Relaxed structures: Fm-3m ScB12(100) on 4H SiC(11-20)

2 cells of ScB12(100) on 1 of SiC(11-20), with [011] along [1-100]; the film is strained by +1.8% and −3.8% in the plane and +1.0% along its normal. The learned potential PET-MAD placed the film on the substrate, for up to three pairs of terminations. DFT then relaxed up to 6 Å on each side of the interface, with the rest of the substrate held and the rest of the film rigid, and the same atoms of each slab alone.

The interface (72 B, 48 C, 6 Sc and 48 Si atoms), relaxed in r2SCAN+rVV10:
174
Lattice="5.3243 0 0 0 10.0628 0 0 0 43.2" pbc="T T F"
C 2.645 1.851 7.385
C 2.679 6.88 7.389
C 0.902 4.351 7.466
C 4.418 9.383 7.468
Si 2.85 0.123 7.627
Si 2.468 5.153 7.63
Si 1.081 2.62 7.654
Si 4.242 7.652 7.656
C 5.302 1.866 8.923
Si 3.545 2.509 8.876
C 3.55 4.388 8.921
Si 5.302 5.022 8.902
C 0.02 6.898 8.923
Si 1.777 7.544 8.877
C 1.769 9.423 8.92
Si 0.018 10.053 8.904
C 2.665 1.886 10.461
Si 0.885 2.518 10.491
C 0.871 4.41 10.473
Si 2.649 5.029 10.487
C 2.658 6.919 10.46
Si 4.438 7.549 10.492
C 4.45 9.441 10.476
Si 2.672 10.06 10.488
C 5.322 1.882 12.012
Si 3.547 2.513 12.005
C 3.547 4.406 12.009
Si 5.322 5.027 12.011
C 0.002 6.913 12.012
Si 1.776 7.545 12.005
C 1.777 9.437 12.009
Si 0.002 10.059 12.012
C 2.662 1.884 13.546
Si 0.887 2.515 13.546
C 0.887 4.407 13.546
Si 2.662 5.03 13.546
C 2.662 6.916 13.546
Si 4.437 7.546 13.546
C 4.437 9.438 13.546
Si 2.662 10.062 13.546
C 0 1.884 15.083
Si 3.549 2.515 15.083
C 3.549 4.407 15.083
Si 0 5.03 15.083
C 0 6.916 15.083
Si 1.775 7.546 15.083
C 1.775 9.438 15.083
Si 0 10.062 15.083
C 2.662 1.884 16.62
Si 0.887 2.515 16.62
C 0.887 4.407 16.62
Si 2.662 5.03 16.62
C 2.662 6.916 16.62
Si 4.437 7.546 16.62
C 4.437 9.438 16.62
Si 2.662 10.062 16.62
C 0 1.884 18.157
Si 3.549 2.515 18.157
C 3.549 4.407 18.157
Si 0 5.03 18.157
C 0 6.916 18.157
Si 1.775 7.546 18.157
C 1.775 9.438 18.157
Si 0 10.062 18.157
Si 2.659 0.001 19.697
C 2.664 1.889 19.693
Si 0.889 2.514 19.692
C 0.892 4.407 19.696
Si 2.665 5.034 19.701
C 2.666 6.918 19.691
Si 4.439 7.551 19.689
C 4.433 9.442 19.693
Si 5.315 0.005 21.236
C 0.006 1.893 21.224
Si 3.56 2.516 21.227
Si 0.007 5.042 21.229
C 0.01 6.92 21.214
Si 1.778 7.555 21.225
C 1.764 9.444 21.23
C 3.558 4.411 21.254
C 2.645 1.884 22.747
Si 4.444 7.547 22.745
Si 0.898 2.53 22.771
C 0.915 4.409 22.764
Si 2.683 5.069 22.79
C 2.68 6.928 22.752
C 4.407 9.416 22.756
Si 2.642 10.055 22.779
C 5.291 1.867 24.148
Si 3.557 2.523 24.24
C 0.04 6.945 24.24
Si 5.288 0.021 24.276
Si 0.118 5.115 24.305
Si 1.832 7.519 24.33
C 1.753 9.45 24.323
C 3.499 4.396 24.412
B 2.312 4.924 25.532
B 4.59 7.006 25.631
B 4.876 1.744 25.673
B 2.423 9.766 25.721
B 3.968 5.187 25.901
B 2.823 6.579 25.893
B 3.111 1.522 25.997
B 4.151 0.137 26.058
B 1.462 4.025 26.746
B 0.21 2.691 26.875
B 0.131 7.718 26.919
B 1.927 2.358 26.958
B 1.553 9.072 26.995
B 5.054 4.332 27.056
B 1.861 7.385 27.106
B 5.099 9.377 27.276
B 0.82 5.072 28.22
B 0.939 0.068 28.31
B 0.911 1.714 28.295
B 2.657 3.237 28.306
B 4.397 3.238 28.299
B 0.72 6.711 28.304
B 4.396 8.196 28.35
B 2.654 8.297 28.342
Sc 3.472 5.84 28.418
Sc 3.464 0.806 28.463
B 5.29 4.198 29.528
B 1.77 4.263 29.456
B 1.756 9.237 29.537
B 5.25 9.273 29.46
B 1.725 2.53 29.648
B 5.289 2.464 29.585
B 1.728 7.496 29.603
B 5.307 7.53 29.653
B 2.634 5.007 30.715
B 4.397 5.019 30.706
B 2.634 10.038 30.715
B 4.397 10.051 30.706
B 2.612 1.704 30.835
B 4.441 1.714 30.836
B 2.612 6.735 30.835
B 4.441 6.745 30.836
B 0.024 0.698 32.003
B 3.468 2.579 32.028
Sc 0.875 3.322 31.996
B 3.484 4.219 32.026
B 0.024 5.729 32.003
B 3.468 7.61 32.028
Sc 0.875 8.353 31.996
B 3.484 9.25 32.026
B 1.766 0.705 32.053
B 1.766 5.737 32.053
B 4.493 1.737 33.13
B 4.493 6.768 33.13
B 2.663 1.701 33.308
B 4.433 5.021 33.302
B 2.663 6.733 33.308
B 4.433 10.052 33.302
B 2.664 5.001 33.379
B 2.664 10.033 33.379
B 0.055 2.542 34.329
B 0.055 7.574 34.329
B 1.812 2.441 34.633
B 5.286 4.25 34.574
B 1.812 7.472 34.633
B 5.286 9.281 34.574
B 1.875 4.305 34.729
B 1.875 9.336 34.729
Sc 3.64 0.837 35.446
Sc 3.64 5.868 35.446
B 0.773 0.254 35.624
B 2.971 3.262 35.553
B 0.773 5.285 35.624
B 2.971 8.293 35.553
B 4.633 3.115 35.802
B 4.633 8.146 35.802
B 0.547 1.869 35.856
B 0.547 6.901 35.856

The strained slab of Fm-3m ScB12(100) alone (72 B and 6 Sc atoms), relaxed in r2SCAN+rVV10:
78
Lattice="5.3243 0 0 0 10.0628 0 0 0 23.04" pbc="T T F"
B 4.134 1.531 6.41
B 4.134 6.563 6.41
B 2.626 1.938 6.614
B 2.626 6.969 6.614
B 4.657 0.049 6.684
B 4.657 5.081 6.684
B 3.038 0.342 6.826
B 3.038 5.374 6.826
B 5.223 2.417 7.459
B 1.567 2.773 7.455
B 0.293 4.077 7.465
B 5.223 7.449 7.459
B 1.567 7.805 7.455
B 0.293 9.108 7.465
B 1.986 4.433 7.813
B 1.986 9.464 7.813
B 4.491 3.205 8.847
B 4.491 8.237 8.847
B 0.788 0.101 8.875
B 0.757 1.762 8.851
B 2.716 3.222 8.885
B 0.788 5.133 8.875
B 0.757 6.794 8.851
B 2.716 8.253 8.885
Sc 3.577 0.857 9.153
Sc 3.577 5.888 9.153
B 1.794 4.245 10.056
B 5.281 4.265 10.082
B 1.794 9.276 10.056
B 5.281 9.296 10.082
B 1.797 2.478 10.152
B 1.797 7.509 10.152
B 0.039 2.561 10.257
B 0.039 7.592 10.257
B 4.415 0.004 11.292
B 2.651 5.023 11.301
B 4.415 5.035 11.292
B 2.651 10.054 11.301
B 2.629 1.72 11.421
B 4.459 1.73 11.422
B 2.629 6.751 11.421
B 4.459 6.761 11.422
B 0.042 0.713 12.589
B 1.784 0.721 12.638
B 3.485 2.595 12.614
Sc 0.892 3.338 12.582
B 3.501 4.235 12.612
B 0.042 5.745 12.589
B 1.784 5.752 12.638
B 3.485 7.626 12.614
Sc 0.892 8.369 12.582
B 3.501 9.266 12.612
B 4.51 1.753 13.716
B 4.51 6.784 13.716
B 4.451 0.005 13.888
B 2.68 1.717 13.894
B 4.451 5.036 13.888
B 2.68 6.748 13.894
B 2.682 5.017 13.965
B 2.682 10.048 13.965
B 0.072 2.558 14.915
B 0.072 7.59 14.915
B 1.83 2.457 15.219
B 5.303 4.266 15.159
B 1.83 7.488 15.219
B 5.303 9.297 15.159
B 1.893 4.32 15.315
B 1.893 9.352 15.315
Sc 3.658 0.853 16.031
Sc 3.658 5.884 16.031
B 2.988 3.277 16.139
B 2.988 8.309 16.139
B 0.791 0.27 16.21
B 0.791 5.301 16.21
B 0.565 1.885 16.442
B 4.65 3.131 16.387
B 0.565 6.917 16.442
B 4.65 8.162 16.387

The interface (72 B, 48 C, 6 Sc and 48 Si atoms), relaxed in r2SCAN+rVV10:
174
Lattice="5.3243 0 0 0 10.0628 0 0 0 43.2" pbc="T T F"
C 2.645 1.851 7.418
C 2.679 6.88 7.422
C 0.902 4.351 7.5
C 4.418 9.383 7.501
Si 2.85 0.123 7.66
Si 1.081 2.62 7.687
Si 2.468 5.153 7.663
Si 4.242 7.652 7.689
Si 3.545 2.509 8.909
Si 5.302 5.022 8.935
Si 1.777 7.544 8.91
Si 0.018 10.053 8.937
C 5.302 1.866 8.956
C 3.55 4.388 8.954
C 0.02 6.898 8.956
C 1.769 9.423 8.953
C 2.665 1.886 10.494
Si 0.885 2.518 10.524
C 0.871 4.41 10.506
Si 2.649 5.029 10.521
C 2.658 6.919 10.493
Si 4.438 7.549 10.525
C 4.45 9.441 10.509
Si 2.672 10.06 10.521
C 5.322 1.882 12.045
Si 3.547 2.513 12.038
C 3.547 4.406 12.042
Si 5.322 5.027 12.044
C 0.002 6.913 12.045
Si 1.776 7.545 12.038
C 1.777 9.437 12.042
Si 0.002 10.059 12.045
C 2.662 1.884 13.579
Si 0.887 2.515 13.579
C 0.887 4.407 13.579
Si 2.662 5.03 13.579
C 2.662 6.916 13.579
Si 4.437 7.546 13.579
C 4.437 9.438 13.579
Si 2.662 10.062 13.579
C 0 1.884 15.116
Si 3.549 2.515 15.116
C 3.549 4.407 15.116
Si 0 5.03 15.116
C 0 6.916 15.116
Si 1.775 7.546 15.116
C 1.775 9.438 15.116
Si 0 10.062 15.116
C 2.662 1.884 16.653
Si 0.887 2.515 16.653
C 0.887 4.407 16.653
Si 2.662 5.03 16.653
C 2.662 6.916 16.653
Si 4.437 7.546 16.653
C 4.437 9.438 16.653
Si 2.662 10.062 16.653
C 0 1.884 18.19
Si 3.549 2.515 18.19
C 3.549 4.407 18.19
Si 0 5.03 18.19
C 0 6.916 18.19
Si 1.775 7.546 18.19
C 1.775 9.438 18.19
Si 0 10.062 18.19
C 2.676 1.877 19.72
Si 0.902 2.516 19.733
C 0.878 4.411 19.733
Si 2.653 5.025 19.715
C 2.644 6.909 19.726
Si 4.42 7.547 19.742
C 4.447 9.441 19.734
Si 2.671 10.055 19.717
Si 3.585 2.5 21.245
C 3.529 4.386 21.231
C 1.798 9.415 21.237
Si 0.038 0 21.265
C 0.046 1.89 21.296
Si 5.288 5.033 21.267
C 5.272 6.923 21.319
Si 1.737 7.532 21.256
C 2.713 1.827 22.761
Si 0.983 2.56 22.821
C 0.853 4.447 22.815
Si 2.633 4.982 22.777
C 2.601 6.859 22.778
C 4.483 9.478 22.824
Si 2.699 10.013 22.781
Si 4.334 7.594 22.858
Si 3.712 2.396 24.234
C 3.514 4.243 24.189
C 1.832 9.271 24.207
Si 0.203 0.052 24.294
Si 5.15 5.048 24.314
Si 1.618 7.426 24.279
C 0.235 1.96 24.426
C 5.048 6.978 24.507
B 0.468 2.777 25.859
B 5.05 7.877 25.944
B 3.333 1.55 26.072
B 0.348 4.489 26.139
B 2.141 6.565 26.053
B 3.832 6.58 26.147
B 5.128 9.575 26.151
B 1.724 1.554 26.343
Sc 2.805 4.014 26.259
Sc 2.658 9.059 26.276
B 4.33 2.332 27.206
B 4.656 5.438 27.234
B 1.195 5.487 27.197
B 0.86 0.36 27.256
B 4.351 0.537 27.255
B 1.091 7.279 27.262
B 0.672 2.104 27.501
B 4.681 7.19 27.461
B 3.505 3.092 28.504
B 1.976 4.647 28.48
B 3.727 4.777 28.518
B 1.888 8.043 28.548
B 1.795 9.76 28.525
B 3.563 9.763 28.523
B 1.689 2.916 28.669
B 3.719 7.992 28.662
B 2.721 0.494 29.827
B 2.765 2.126 29.789
B 0.939 4 29.821
B 4.527 3.967 29.81
B 2.743 5.514 29.815
Sc 0.113 6.395 29.795
B 2.707 7.145 29.797
B 0.94 8.983 29.811
B 4.53 9.027 29.822
Sc 0.044 1.327 29.88
B 1.809 2.978 30.999
B 3.637 2.991 31.012
B 1.809 8.01 30.999
B 3.637 8.023 31.012
B 1.853 4.708 31.131
B 3.618 4.718 31.129
B 1.853 9.739 31.131
B 3.618 9.749 31.129
B 0.913 2.167 32.186
B 0.913 7.198 32.186
B 0.986 0.458 32.32
B 4.477 2.23 32.259
B 0.986 5.489 32.32
B 4.477 7.261 32.259
B 4.495 0.481 32.35
B 4.495 5.513 32.35
Sc 2.691 3.852 33.323
Sc 2.691 8.883 33.323
B 1.816 1.434 33.549
B 3.579 1.465 33.546
B 0.102 2.995 33.547
B 1.816 6.465 33.549
B 3.579 6.497 33.546
B 0.102 8.026 33.547
B 0.149 4.652 33.557
B 0.149 9.684 33.557
B 4.316 0.325 34.659
B 4.316 5.356 34.659
B 1.083 2.345 34.862
B 1.083 7.376 34.862
B 0.679 0.692 34.97
B 4.731 1.98 34.97
B 0.679 5.723 34.97
B 4.731 7.011 34.97
B 3.267 4.455 35.682
B 3.267 9.487 35.682
B 3.731 2.89 35.826
B 2.156 3.249 35.818
B 1.665 4.788 35.81
B 3.731 7.921 35.826
B 2.156 8.281 35.818
B 1.665 9.82 35.81

The strained slab of Fm-3m ScB12(100) alone (72 B and 6 Sc atoms), relaxed in r2SCAN+rVV10:
78
Lattice="5.3243 0 0 0 10.0628 0 0 0 23.04" pbc="T T F"
B 0.347 2.823 6.605
B 0.347 7.855 6.605
B 1.602 1.596 6.656
B 1.602 6.628 6.656
B 3.292 1.443 6.896
B 0.11 4.445 6.854
B 3.292 6.474 6.896
B 0.11 9.477 6.854
Sc 2.62 3.869 6.974
Sc 2.62 8.9 6.974
B 4.36 0.405 7.735
B 4.36 5.437 7.735
B 4.415 2.264 7.83
B 4.415 7.296 7.83
B 0.963 0.44 7.857
B 0.963 5.471 7.857
B 0.834 2.137 8.133
B 0.834 7.169 8.133
B 3.567 3.014 9.146
B 1.824 4.699 9.136
B 3.587 4.74 9.086
B 3.567 8.046 9.146
B 1.824 9.731 9.136
B 3.587 9.772 9.086
B 1.735 2.954 9.299
B 1.735 7.985 9.299
B 2.754 0.49 10.42
B 2.762 2.125 10.421
B 0.888 3.994 10.444
B 4.475 3.991 10.402
B 2.754 5.521 10.42
B 2.762 7.157 10.421
B 0.888 9.025 10.444
B 4.475 9.023 10.402
Sc 0.043 1.379 10.52
Sc 0.043 6.41 10.52
B 1.791 2.99 11.619
B 3.618 3.002 11.632
B 1.791 8.021 11.619
B 3.618 8.034 11.632
B 3.6 4.729 11.749
B 3.6 9.76 11.749
B 1.835 4.719 11.751
B 1.835 9.75 11.751
B 0.895 2.178 12.806
B 0.895 7.21 12.806
B 0.967 0.469 12.94
B 4.459 2.241 12.879
B 0.967 5.5 12.94
B 4.459 7.272 12.879
B 4.476 0.492 12.97
B 4.476 5.524 12.97
Sc 2.672 3.863 13.943
Sc 2.672 8.894 13.943
B 1.797 1.445 14.169
B 3.56 1.476 14.166
B 0.083 3.006 14.167
B 0.131 4.664 14.178
B 1.797 6.477 14.169
B 3.56 6.508 14.166
B 0.083 8.037 14.167
B 0.131 9.695 14.178
B 4.298 0.336 15.279
B 4.298 5.368 15.279
B 1.064 2.356 15.482
B 1.064 7.387 15.482
B 0.66 0.703 15.59
B 4.712 1.991 15.59
B 0.66 5.734 15.59
B 4.712 7.022 15.59
B 3.248 4.466 16.302
B 3.248 9.498 16.302
B 3.713 2.901 16.446
B 2.138 3.261 16.438
B 1.647 4.8 16.43
B 3.713 7.932 16.446
B 2.138 8.292 16.438
B 1.647 9.831 16.43
